Relaxed point defects in MgCdTe2 (P-4m2)

Each is one defect in a periodic cell, named by the atoms that it adds and removes. Nearby atoms may have rearranged, and its site needn't be the most stable one. Unless it was free, the lattice is the bulk crystal's, which may come from another functional.

One interstitial S atom (Cd16Mg16STe32), relaxed in r2SCAN+rVV10 with the lattice free:
65
Lattice="-9.2402 -9.2299 -0.0023 -9.1331 9.1243 -0.0218 -0.1768 -27.5187 -12.9842" pbc="T T T"
Mg -13.943 -27.655 -12.983
Te -9.445 -16.19 -11.598
Te -13.89 -25.315 -11.467
Te -13.772 -20.664 -11.506
Te -9.37 -29.847 -11.429
Te -9.357 -25.273 -11.406
Te -4.745 -25.235 -11.415
Te -9.261 -20.739 -11.382
Te -4.682 -20.688 -11.355
Cd -7.083 -16.203 -10.074
Cd -16.058 -20.342 -9.967
Cd -7.046 -25.175 -9.779
Cd -11.644 -25.315 -9.73
Cd -11.556 -20.699 -9.735
Cd -2.381 -20.733 -9.678
Cd -6.978 -20.61 -9.7
Cd -11.595 -16.079 -9.745
Te -7.619 -13.621 -8.946
Te -11.666 -23.006 -8.085
Te -7.051 -22.928 -8.079
Te -11.566 -18.398 -8.107
Te -2.402 -18.379 -8.085
Te -16.159 -18.314 -8.079
Te -6.998 -18.262 -8.128
Te -11.551 -13.866 -7.998
S -6.745 -14.514 -6.851
Mg -13.843 -18.388 -6.506
Mg -9.279 -18.39 -6.5
Mg -4.705 -18.303 -6.501
Mg -13.896 -13.846 -6.511
Mg -0.11 -13.772 -6.501
Mg -9.246 -9.237 -6.516
Mg -9.13 -13.927 -6.426
Mg -4.538 -13.806 -6.263
Te -13.875 -11.522 -4.975
Te -9.217 -11.547 -4.963
Te -4.618 -11.417 -4.879
Te -9.198 -6.94 -4.925
Te -4.646 -6.889 -4.893
Te -9.17 -2.349 -4.946
Te -9.352 -16.195 -4.804
Te -13.701 -7.032 -4.756
Cd -11.554 -11.584 -3.371
Cd -6.949 -11.524 -3.273
Cd -16.118 -7 -3.281
Cd -11.445 -2.332 -3.275
Cd -6.887 -2.33 -3.262
Cd -11.396 -6.975 -3.153
Cd -6.929 -6.946 -3.235
Cd -2.399 -6.918 -3.184
Te -11.499 -9.338 -1.65
Te -6.918 -9.246 -1.585
Te -16.092 -4.689 -1.627
Te -11.5 -4.619 -1.605
Te -6.906 -4.629 -1.602
Te -2.313 -4.579 -1.607
Te -11.486 -0.086 -1.574
Te -6.876 -0.052 -1.583
Mg -4.537 0.024 -0.07
Mg -9.137 8.989 -0.081
Mg -13.806 -4.652 -0.022
Mg -9.208 -4.636 -0.035
Mg -4.608 -4.609 -0.03
Mg -9.184 -0.033 -0.029
Mg -9.146 4.524 -0.038
